Relaxed structures from a DFT study of Zn on Ru's site at the basal ⟨a⟩ edge dislocation in Ru (P63/mmc)

They can include metastable forms and reference structures, such as a clean host or a free molecule. Learned potentials proposed many of the starting structures, and made any amorphous part.

The defect in the dipole's cell (Ru743Zn), relaxed in PBEsol with the first 502 atoms held:
744
Lattice="41.8698 0 0 0.0729 25.5336 2.3305 0 0 9.3219" pbc="T T T"
Ru 9.901 5.577 0.554
Ru 4.471 1.298 0.74
Ru 15.733 1.311 0.733
Ru 7.262 1.406 0.698
Ru 10.095 1.443 0.69
Ru 12.938 1.419 0.696
Ru 4.173 5.471 0.749
Ru 16.022 5.474 0.738
Ru 7.103 5.578 0.681
Ru 13.245 5.621 0.669
Ru 24.102 0.865 0.804
Ru 21.319 1.009 0.784
Ru 1.676 1.15 0.764
Ru 18.534 1.159 0.763
Ru 29.698 4.915 0.788
Ru 32.416 4.92 0.789
Ru 26.981 4.971 0.786
Ru 35.134 4.976 0.785
Ru 24.264 5.072 0.781
Ru 37.849 5.077 0.781
Ru 21.541 5.201 0.775
Ru 40.57 5.202 0.775
Ru 1.43 5.335 0.768
Ru 18.815 5.339 0.767
Ru 8.628 3.496 1.405
Ru 11.547 3.532 1.365
Ru 0.19 3.17 1.537
Ru 20.036 3.173 1.536
Ru 2.963 3.311 1.514
Ru 17.249 3.324 1.504
Ru 5.788 3.47 1.456
Ru 14.428 3.473 1.461
Ru 31.063 7.032 1.546
Ru 25.691 7.139 1.548
Ru 28.376 7.061 1.546
Ru 33.751 7.065 1.547
Ru 36.436 7.144 1.549
Ru 25.809 11.398 1.529
Ru 23.187 11.537 1.545
Ru 23.345 15.846 1.531
Ru 25.554 2.906 1.566
Ru 22.799 3.031 1.552
Ru 23.013 7.254 1.551
Ru 39.115 7.257 1.551
Ru 20.35 7.39 1.56
Ru 41.782 7.389 1.557
Ru 2.553 7.53 1.575
Ru 17.712 7.539 1.58
Ru 5.15 7.698 1.622
Ru 15.136 7.723 1.636
Ru 20.576 11.691 1.563
Ru 41.578 11.687 1.561
Ru 2.316 11.837 1.58
Ru 17.971 11.848 1.583
Ru 4.92 11.984 1.602
Ru 15.368 11.998 1.605
Ru 7.533 12.089 1.621
Ru 10.146 12.115 1.636
Ru 12.755 12.094 1.623
Ru 20.738 16.004 1.55
Ru 2.19 16.139 1.56
Ru 18.112 16.15 1.561
Ru 4.835 16.262 1.568
Ru 7.493 16.35 1.574
Ru 15.468 16.273 1.569
Ru 10.153 16.38 1.577
Ru 12.812 16.356 1.575
Ru 7.663 7.888 1.708
Ru 12.62 7.874 1.74
Ru 10.159 7.818 1.769
Ru 11.422 5.6 2.842
Ru 8.68 5.588 2.918
Ru 8.665 1.425 3.028
Ru 11.523 1.447 3.008
Ru 14.332 1.374 3.049
Ru 5.598 5.536 3.048
Ru 22.711 0.936 3.125
Ru 19.927 1.083 3.104
Ru 3.072 1.224 3.084
Ru 17.135 1.235 3.081
Ru 5.876 1.366 3.051
Ru 28.34 4.937 3.118
Ru 31.057 4.91 3.119
Ru 25.622 5.018 3.114
Ru 36.492 5.023 3.114
Ru 22.904 5.135 3.109
Ru 39.209 5.138 3.109
Ru 0.062 5.268 3.103
Ru 20.179 5.269 3.102
Ru 2.804 5.402 3.094
Ru 17.424 5.408 3.087
Ru 14.637 5.551 3.055
Ru 28.409 9.181 3.082
Ru 31.069 9.156 3.08
Ru 33.728 9.185 3.083
Ru 25.753 9.265 3.088
Ru 36.386 9.271 3.089
Ru 23.11 9.389 3.096
Ru 39.031 9.393 3.096
Ru 20.483 9.535 3.108
Ru 41.662 9.532 3.106
Ru 2.405 9.682 3.123
Ru 17.877 9.694 3.126
Ru 23.251 13.691 3.074
Ru 20.646 13.848 3.094
Ru 2.259 13.991 3.11
Ru 18.035 14.002 3.112
Ru 4.883 14.128 3.126
Ru 15.413 14.139 3.127
Ru 7.516 14.218 3.138
Ru 12.781 14.225 3.141
Ru 10.149 14.255 3.145
Ru 23.505 17.998 3.076
Ru 20.871 18.149 3.099
Ru 18.208 18.285 3.106
Ru 4.784 18.389 3.108
Ru 15.529 18.399 3.109
Ru 7.47 18.469 3.11
Ru 10.157 18.503 3.111
Ru 12.845 18.476 3.11
Ru 21.185 22.365 3.122
Ru 18.419 22.509 3.104
Ru 4.67 22.621 3.091
Ru 15.664 22.633 3.09
Ru 7.418 22.709 3.08
Ru 10.166 22.745 3.076
Ru 12.916 22.717 3.08
Ru 4.992 9.849 3.151
Ru 15.295 9.866 3.158
Ru 7.577 9.971 3.202
Ru 10.145 9.992 3.228
Ru 12.716 9.982 3.209
Ru 10.095 3.496 3.707
Ru 12.965 3.523 3.729
Ru 4.374 3.387 3.818
Ru 15.847 3.402 3.819
Ru 7.219 3.535 3.766
Ru 6.004 24.78 3.836
Ru 14.339 24.794 3.835
Ru 8.776 24.852 3.818
Ru 11.563 24.857 3.816
Ru 26.929 2.857 3.902
Ru 24.178 2.965 3.89
Ru 21.42 3.101 3.875
Ru 40.679 3.101 3.876
Ru 1.574 3.241 3.858
Ru 18.645 3.248 3.851
Ru 29.719 7.038 3.877
Ru 32.407 7.041 3.877
Ru 27.032 7.095 3.877
Ru 35.094 7.098 3.878
Ru 24.351 7.192 3.88
Ru 37.776 7.198 3.88
Ru 21.679 7.32 3.885
Ru 40.451 7.322 3.884
Ru 1.236 7.458 3.894
Ru 19.028 7.463 3.896
Ru 3.858 7.61 3.922
Ru 16.419 7.627 3.931
Ru 27.124 11.348 3.852
Ru 24.496 11.463 3.868
Ru 21.881 11.614 3.884
Ru 1.012 11.762 3.901
Ru 19.273 11.769 3.903
Ru 3.618 11.914 3.922
Ru 16.671 11.926 3.925
Ru 6.225 12.043 3.942
Ru 14.065 12.057 3.946
Ru 22.046 15.927 3.871
Ru 19.427 16.079 3.886
Ru 3.511 16.205 3.895
Ru 16.792 16.215 3.895
Ru 6.163 16.311 3.901
Ru 14.141 16.321 3.902
Ru 8.823 16.374 3.906
Ru 11.482 16.376 3.906
Ru 22.414 20.2 3.89
Ru 19.677 20.339 3.882
Ru 3.369 20.455 3.876
Ru 16.955 20.466 3.876
Ru 6.086 20.557 3.871
Ru 8.803 20.618 3.868
Ru 11.521 20.618 3.868
Ru 14.239 20.567 3.871
Ru 22.684 24.381 3.895
Ru 19.899 24.53 3.872
Ru 3.228 24.663 3.855
Ru 17.116 24.674 3.852
Ru 6.408 7.809 3.983
Ru 13.884 7.835 4.021
Ru 8.841 12.116 3.961
Ru 11.449 12.112 3.962
Ru 8.9 7.882 4.086
Ru 11.399 7.853 4.086
Ru 10.269 5.571 5.209
Ru 13.051 5.58 5.301
Ru 21.319 1.009 5.445
Ru 1.677 1.151 5.426
Ru 18.533 1.158 5.423
Ru 4.471 1.296 5.399
Ru 15.732 1.314 5.398
Ru 7.263 1.408 5.362
Ru 10.099 1.441 5.35
Ru 12.938 1.415 5.354
Ru 29.699 4.918 5.45
Ru 32.417 4.917 5.449
Ru 26.981 4.971 5.446
Ru 35.133 4.976 5.447
Ru 24.264 5.072 5.442
Ru 37.85 5.078 5.442
Ru 21.542 5.2 5.436
Ru 40.57 5.203 5.437
Ru 1.424 5.335 5.429
Ru 18.805 5.34 5.428
Ru 4.2 5.466 5.408
Ru 16.055 5.485 5.403
Ru 6.974 5.611 5.356
Ru 27.08 9.217 5.416
Ru 29.738 9.161 5.411
Ru 32.398 9.161 5.412
Ru 35.058 9.222 5.416
Ru 24.429 9.324 5.422
Ru 37.711 9.328 5.423
Ru 21.794 9.461 5.431
Ru 40.349 9.462 5.431
Ru 1.101 9.605 5.444
Ru 19.177 9.613 5.447
Ru 24.552 13.614 5.393
Ru 21.949 13.77 5.415
Ru 19.341 13.926 5.434
Ru 3.57 14.062 5.449
Ru 22.193 18.076 5.422
Ru 19.542 18.219 5.433
Ru 3.444 18.335 5.437
Ru 16.87 18.346 5.438
Ru 6.126 18.435 5.439
Ru 14.188 18.442 5.44
Ru 8.813 18.493 5.441
Ru 11.502 18.498 5.441
Ru 19.799 22.439 5.442
Ru 3.295 22.563 5.428
Ru 17.041 22.574 5.428
Ru 6.044 22.671 5.416
Ru 8.793 22.734 5.408
Ru 11.54 22.739 5.406
Ru 14.29 22.681 5.415
Ru 24.102 0.865 5.465
Ru 3.703 9.761 5.466
Ru 16.585 9.782 5.469
Ru 6.28 9.925 5.505
Ru 14.003 9.938 5.516
Ru 16.725 14.076 5.45
Ru 6.198 14.183 5.463
Ru 8.833 14.246 5.474
Ru 14.098 14.19 5.466
Ru 11.465 14.251 5.474
Ru 22.573 22.291 5.466
Ru 8.864 9.995 5.552
Ru 11.425 9.997 5.553
Ru 8.654 3.524 6.037
Ru 5.778 3.46 6.131
Ru 11.563 3.492 6.06
Ru 14.411 3.491 6.104
Ru 10.173 24.868 6.145
Ru 25.555 2.905 6.227
Ru 22.8 3.03 6.213
Ru 0.189 3.17 6.199
Ru 20.034 3.174 6.195
Ru 2.968 3.313 6.171
Ru 17.253 3.323 6.17
Ru 31.063 7.032 6.207
Ru 25.691 7.139 6.209
Ru 28.375 7.061 6.207
Ru 33.75 7.065 6.208
Ru 36.436 7.144 6.209
Ru 23.013 7.254 6.212
Ru 39.115 7.258 6.212
Ru 20.35 7.39 6.219
Ru 41.782 7.389 6.219
Ru 2.556 7.528 6.234
Ru 17.717 7.541 6.242
Ru 25.809 11.4 6.19
Ru 23.187 11.538 6.206
Ru 20.576 11.691 6.224
Ru 41.578 11.687 6.222
Ru 2.316 11.837 6.241
Ru 17.971 11.849 6.244
Ru 23.345 15.846 6.192
Ru 20.739 16.005 6.21
Ru 2.19 16.139 6.221
Ru 18.112 16.15 6.222
Ru 4.835 16.262 6.229
Ru 7.493 16.349 6.235
Ru 15.468 16.273 6.23
Ru 10.152 16.38 6.238
Ru 12.812 16.356 6.235
Ru 21.04 20.27 6.215
Ru 18.316 20.404 6.209
Ru 4.727 20.509 6.204
Ru 15.597 20.52 6.204
Ru 7.445 20.594 6.2
Ru 10.162 20.626 6.198
Ru 12.879 20.6 6.2
Ru 24.083 24.305 6.236
Ru 21.291 24.456 6.213
Ru 1.84 24.595 6.194
Ru 18.507 24.604 6.193
Ru 4.617 24.726 6.174
Ru 15.727 24.736 6.174
Ru 7.388 24.823 6.159
Ru 12.949 24.831 6.153
Ru 5.148 7.696 6.282
Ru 15.139 7.734 6.302
Ru 4.92 11.984 6.263
Ru 15.369 11.998 6.266
Ru 7.533 12.088 6.28
Ru 10.145 12.115 6.297
Ru 12.755 12.094 6.286
Ru 10.139 7.82 6.431
Ru 7.669 7.877 6.381
Ru 12.633 7.89 6.387
Ru 8.727 5.606 7.514
Ru 11.46 5.591 7.553
Ru 3.073 1.223 7.745
Ru 17.135 1.237 7.741
Ru 5.872 1.363 7.715
Ru 8.673 1.441 7.674
Ru 11.529 1.432 7.689
Ru 14.325 1.382 7.705
Ru 5.578 5.539 7.727
Ru 14.614 5.551 7.693
Ru 28.409 9.181 7.743
Ru 31.068 9.156 7.74
Ru 33.728 9.184 7.744
Ru 25.753 9.266 7.749
Ru 23.251 13.691 7.735
Ru 23.509 18.001 7.739
Ru 7.418 22.709 7.742
Ru 10.167 22.744 7.737
Ru 12.915 22.716 7.74
Ru 22.712 0.935 7.785
Ru 19.926 1.083 7.765
Ru 28.34 4.937 7.779
Ru 31.057 4.91 7.78
Ru 25.622 5.018 7.775
Ru 36.492 5.023 7.775
Ru 22.904 5.135 7.77
Ru 39.209 5.138 7.77
Ru 0.06 5.268 7.764
Ru 20.178 5.269 7.763
Ru 2.807 5.401 7.752
Ru 17.427 5.41 7.752
Ru 36.386 9.271 7.75
Ru 23.109 9.389 7.757
Ru 39.031 9.393 7.757
Ru 20.483 9.535 7.768
Ru 41.662 9.532 7.768
Ru 2.405 9.682 7.783
Ru 17.878 9.694 7.788
Ru 4.992 9.846 7.812
Ru 15.296 9.871 7.82
Ru 20.646 13.849 7.755
Ru 2.259 13.991 7.771
Ru 18.035 14.002 7.772
Ru 4.883 14.127 7.786
Ru 15.413 14.14 7.789
Ru 7.516 14.219 7.8
Ru 12.781 14.225 7.801
Ru 10.149 14.255 7.806
Ru 20.871 18.149 7.758
Ru 18.207 18.285 7.767
Ru 4.785 18.389 7.769
Ru 15.53 18.399 7.77
Ru 7.469 18.47 7.771
Ru 10.158 18.503 7.772
Ru 12.845 18.476 7.771
Ru 21.182 22.366 7.782
Ru 18.419 22.508 7.765
Ru 4.671 22.622 7.751
Ru 15.664 22.633 7.752
Ru 7.572 9.978 7.861
Ru 10.147 9.992 7.889
Ru 12.711 9.979 7.872
Ru 7.233 3.523 8.403
Ru 10.09 3.501 8.373
Ru 12.978 3.547 8.415
Ru 21.419 3.101 8.536
Ru 40.678 3.101 8.538
Ru 1.576 3.241 8.517
Ru 18.647 3.249 8.515
Ru 4.365 3.387 8.488
Ru 15.836 3.402 8.469
Ru 29.719 7.039 8.538
Ru 32.407 7.04 8.538
Ru 27.032 7.094 8.539
Ru 35.094 7.1 8.539
Ru 24.351 7.193 8.541
Ru 37.776 7.197 8.541
Ru 21.679 7.32 8.545
Ru 40.451 7.322 8.545
Ru 27.124 11.346 8.514
Ru 24.496 11.464 8.529
Ru 21.881 11.613 8.545
Ru 22.045 15.927 8.533
Ru 19.428 16.078 8.547
Ru 19.678 20.338 8.543
Ru 3.37 20.455 8.537
Ru 16.956 20.466 8.537
Ru 6.086 20.557 8.532
Ru 8.803 20.615 8.529
Ru 11.521 20.622 8.529
Ru 14.238 20.566 8.532
Ru 19.899 24.531 8.533
Ru 3.229 24.663 8.515
Ru 17.116 24.675 8.513
Ru 6.003 24.781 8.498
Ru 8.778 24.85 8.479
Ru 14.338 24.793 8.495
Ru 11.565 24.858 8.479
Ru 26.929 2.857 8.563
Ru 24.178 2.964 8.551
Ru 1.237 7.458 8.554
Ru 19.03 7.463 8.559
Ru 3.858 7.607 8.583
Ru 16.42 7.631 8.595
Ru 1.012 11.762 8.562
Ru 19.273 11.769 8.564
Ru 3.618 11.912 8.583
Ru 16.671 11.928 8.587
Ru 6.224 12.047 8.604
Ru 8.841 12.112 8.62
Ru 11.449 12.118 8.625
Ru 14.064 12.053 8.607
Ru 3.511 16.204 8.556
Ru 16.792 16.216 8.557
Ru 6.163 16.312 8.562
Ru 14.141 16.32 8.564
Ru 8.823 16.373 8.567
Ru 11.483 16.377 8.567
Ru 22.405 20.2 8.551
Ru 22.684 24.38 8.554
Ru 6.411 7.811 8.66
Ru 13.888 7.837 8.66
Ru 8.905 7.877 8.739
Ru 11.405 7.865 8.753
Ru 27.08 9.218 10.076
Ru 29.738 9.159 10.072
Ru 32.398 9.162 10.073
Ru 35.058 9.221 10.077
Ru 24.429 9.323 10.083
Ru 37.71 9.328 10.084
Ru 21.794 9.461 10.093
Ru 40.349 9.461 10.092
Ru 1.102 9.605 10.105
Ru 19.177 9.613 10.107
Ru 3.701 9.763 10.126
Ru 16.581 9.779 10.133
Ru 24.551 13.611 10.053
Ru 21.949 13.771 10.076
Ru 19.341 13.926 10.095
Ru 3.57 14.063 10.11
Ru 16.725 14.075 10.112
Ru 6.198 14.181 10.124
Ru 8.833 14.248 10.134
Ru 11.465 14.249 10.136
Ru 14.098 14.192 10.126
Ru 22.192 18.076 10.081
Ru 19.542 18.219 10.095
Ru 3.444 18.335 10.098
Ru 16.87 18.346 10.099
Ru 6.126 18.434 10.101
Ru 14.188 18.444 10.101
Ru 8.813 18.495 10.102
Ru 11.502 18.497 10.102
Ru 22.571 22.291 10.124
Ru 19.8 22.439 10.104
Ru 3.295 22.563 10.089
Ru 17.041 22.575 10.089
Ru 6.044 22.671 10.077
Ru 8.793 22.735 10.068
Ru 11.541 22.739 10.069
Ru 14.289 22.68 10.076
Ru 6.283 9.923 10.167
Ru 14.004 9.938 10.177
Ru 8.863 10.001 10.21
Ru 11.424 9.991 10.218
Ru 4.617 24.724 10.837
Ru 15.725 24.739 10.833
Ru 7.392 24.823 10.816
Ru 12.953 24.833 10.817
Ru 10.167 24.869 10.807
Ru 21.041 20.27 10.877
Ru 18.316 20.404 10.87
Ru 4.728 20.509 10.865
Ru 15.597 20.52 10.865
Ru 7.445 20.593 10.861
Ru 10.162 20.626 10.859
Ru 12.88 20.6 10.861
Ru 24.082 24.303 10.898
Ru 21.292 24.456 10.874
Ru 1.84 24.595 10.855
Ru 18.506 24.604 10.854
Ru 29.643 0.688 0.841
Ru 32.433 0.682 0.843
Ru 35.208 0.743 0.824
Ru 26.873 0.752 0.822
Ru 37.984 0.864 0.805
Ru 40.764 1.006 0.785
Ru 28.52 15.562 1.449
Ru 31.089 15.551 1.426
Ru 33.659 15.572 1.447
Ru 28.442 11.315 1.516
Ru 31.074 11.283 1.511
Ru 33.706 11.316 1.516
Ru 36.339 11.399 1.529
Ru 38.964 11.536 1.544
Ru 25.932 15.673 1.501
Ru 36.247 15.664 1.494
Ru 38.829 15.84 1.529
Ru 41.436 15.996 1.548
Ru 28.3 2.825 1.578
Ru 31.05 2.795 1.581
Ru 33.798 2.815 1.578
Ru 36.545 2.908 1.568
Ru 39.297 3.03 1.554
Ru 28.609 17.649 2.934
Ru 31.122 17.741 2.879
Ru 33.612 17.673 2.908
Ru 28.47 13.444 3.033
Ru 31.085 13.427 3.019
Ru 33.692 13.448 3.033
Ru 26.096 17.816 3.025
Ru 36.112 17.796 3.021
Ru 25.487 0.806 3.143
Ru 36.593 0.789 3.146
Ru 39.372 0.931 3.125
Ru 0.284 1.077 3.106
Ru 33.774 4.943 3.116
Ru 25.856 13.543 3.052
Ru 36.306 13.544 3.051
Ru 38.913 13.684 3.071
Ru 41.518 13.841 3.092
Ru 38.687 17.988 3.073
Ru 41.317 18.142 3.098
Ru 2.107 18.275 3.105
Ru 23.959 22.217 3.147
Ru 38.237 22.213 3.148
Ru 41.025 22.358 3.123
Ru 1.915 22.499 3.105
Ru 28.263 0.71 3.164
Ru 31.038 0.667 3.175
Ru 33.824 0.705 3.161
Ru 26.78 22.057 3.209
Ru 35.426 22.072 3.206
Ru 29.622 22.05 3.259
Ru 32.494 22.041 3.293
Ru 29.759 11.287 3.843
Ru 32.39 11.291 3.842
Ru 29.807 15.54 3.763
Ru 27.226 15.605 3.805
Ru 32.369 15.557 3.756
Ru 34.953 15.609 3.799
Ru 37.537 15.748 3.843
Ru 24.642 15.76 3.849
Ru 29.677 2.8 3.911
Ru 32.425 2.801 3.91
Ru 35.171 2.861 3.903
Ru 37.919 2.963 3.891
Ru 35.024 11.353 3.852
Ru 37.653 11.463 3.867
Ru 40.273 11.61 3.883
Ru 40.13 15.919 3.871
Ru 0.878 16.069 3.886
Ru 37.064 20.037 3.915
Ru 25.151 20.054 3.913
Ru 39.776 20.195 3.887
Ru 0.651 20.329 3.882
Ru 25.476 24.23 3.921
Ru 36.738 24.226 3.924
Ru 39.533 24.375 3.894
Ru 0.447 24.523 3.874
Zn 34.031 19.936 4.043
Ru 28.11 19.963 4.003
Ru 28.261 24.131 3.963
Ru 31.089 24.106 3.972
Ru 33.935 24.103 3.962
Ru 30.831 19.943 4.13
Ru 29.848 17.669 5.233
Ru 32.349 17.679 5.224
Ru 32.386 13.427 5.35
Ru 27.353 17.71 5.308
Ru 34.853 17.701 5.311
Ru 40.763 1.005 5.445
Ru 29.778 13.426 5.355
Ru 27.16 13.482 5.372
Ru 35.001 13.487 5.371
Ru 37.61 13.613 5.391
Ru 40.214 13.764 5.413
Ru 0.954 13.916 5.432
Ru 24.809 17.915 5.39
Ru 37.39 17.907 5.386
Ru 39.995 18.069 5.422
Ru 0.773 18.21 5.432
Ru 0.536 22.43 5.443
Ru 26.874 0.75 5.482
Ru 29.647 0.686 5.5
Ru 32.435 0.682 5.503
Ru 35.208 0.744 5.485
Ru 37.982 0.861 5.465
Ru 25.362 22.139 5.497
Ru 36.825 22.125 5.503
Ru 39.635 22.286 5.466
Ru 28.219 22.02 5.583
Ru 31.093 22.037 5.607
Ru 33.958 22.022 5.568
Ru 28.513 15.553 6.114
Ru 31.092 15.555 6.083
Ru 33.656 15.56 6.103
Ru 28.3 2.825 6.237
Ru 31.05 2.793 6.241
Ru 33.798 2.823 6.24
Ru 36.546 2.907 6.228
Ru 39.297 3.03 6.214
Ru 28.442 11.314 6.177
Ru 31.075 11.283 6.171
Ru 33.706 11.315 6.177
Ru 36.339 11.4 6.189
Ru 38.964 11.536 6.205
Ru 25.933 15.677 6.162
Ru 36.241 15.678 6.153
Ru 38.828 15.841 6.192
Ru 41.435 15.996 6.209
Ru 23.788 20.129 6.23
Ru 38.406 20.125 6.23
Ru 41.158 20.262 6.215
Ru 2.008 20.394 6.21
Ru 38.132 24.292 6.238
Ru 40.926 24.45 6.215
Ru 26.569 19.99 6.262
Ru 35.647 19.962 6.289
Ru 29.679 24.091 6.308
Ru 32.531 24.113 6.296
Ru 26.872 24.169 6.27
Ru 35.329 24.158 6.278
Ru 29.688 19.938 6.474
Ru 32.389 19.924 6.476
Ru 31.089 17.721 7.546
Ru 28.615 17.66 7.588
Ru 33.594 17.652 7.585
Ru 28.469 13.444 7.696
Ru 31.081 13.424 7.679
Ru 33.69 13.448 7.691
Ru 25.855 13.543 7.713
Ru 36.307 13.539 7.71
Ru 38.912 13.685 7.733
Ru 26.095 17.822 7.687
Ru 36.104 17.79 7.687
Ru 38.681 17.992 7.736
Ru 28.257 0.713 7.821
Ru 31.041 0.675 7.834
Ru 33.821 0.703 7.828
Ru 25.488 0.804 7.806
Ru 36.594 0.801 7.803
Ru 39.374 0.933 7.786
Ru 0.284 1.077 7.767
Ru 33.774 4.939 7.779
Ru 41.518 13.842 7.753
Ru 41.316 18.142 7.758
Ru 2.107 18.275 7.766
Ru 23.962 22.215 7.812
Ru 38.237 22.21 7.811
Ru 41.022 22.358 7.783
Ru 1.916 22.499 7.766
Ru 29.64 22.018 7.949
Ru 35.381 22.032 7.874
Ru 26.773 22.069 7.855
Ru 32.544 22.054 7.926
Ru 29.805 15.542 8.423
Ru 32.369 15.548 8.423
Ru 29.758 11.29 8.503
Ru 32.39 11.289 8.504
Ru 35.022 11.354 8.513
Ru 37.653 11.465 8.527
Ru 40.273 11.61 8.544
Ru 27.222 15.602 8.467
Ru 34.949 15.598 8.46
Ru 24.644 15.764 8.509
Ru 37.535 15.752 8.505
Ru 40.129 15.92 8.531
Ru 0.877 16.07 8.547
Ru 0.647 20.33 8.543
Ru 0.446 24.523 8.534
Ru 29.675 2.801 8.571
Ru 32.424 2.801 8.573
Ru 35.173 2.859 8.566
Ru 37.92 2.966 8.552
Ru 27.954 19.92 8.646
Ru 25.183 20.063 8.577
Ru 37.009 20.053 8.576
Ru 39.786 20.193 8.551
Ru 28.265 24.128 8.62
Ru 31.096 24.102 8.631
Ru 33.942 24.118 8.633
Ru 25.476 24.232 8.585
Ru 36.728 24.217 8.583
Ru 39.534 24.375 8.556
Ru 33.959 19.957 8.714
Ru 31.24 19.975 8.784
Ru 29.844 17.661 9.888
Ru 32.356 17.7 9.896
Ru 34.845 17.696 9.949
Ru 29.778 13.42 10.015
Ru 32.387 13.431 10.015
Ru 27.161 13.486 10.034
Ru 35 13.487 10.034
Ru 27.351 17.71 9.985
Ru 24.809 17.912 10.05
Ru 37.387 17.904 10.04
Ru 37.611 13.609 10.051
Ru 40.215 13.765 10.074
Ru 0.954 13.916 10.093
Ru 39.994 18.07 10.082
Ru 0.773 18.21 10.094
Ru 39.633 22.286 10.126
Ru 0.537 22.431 10.104
Ru 28.212 22.002 10.22
Ru 25.369 22.139 10.167
Ru 36.834 22.13 10.162
Ru 33.962 22.015 10.269
Ru 31.07 22.058 10.269
Ru 26.59 19.992 10.943
Ru 35.63 19.956 10.908
Ru 23.785 20.127 10.888
Ru 38.404 20.122 10.89
Ru 41.158 20.263 10.876
Ru 2.008 20.394 10.87
Ru 26.878 24.165 10.933
Ru 35.337 24.163 10.934
Ru 38.134 24.3 10.897
Ru 40.926 24.45 10.876
Ru 29.664 24.119 10.956
Ru 32.521 24.101 10.966
Ru 29.658 19.953 11.077
Ru 32.38 19.958 11.114
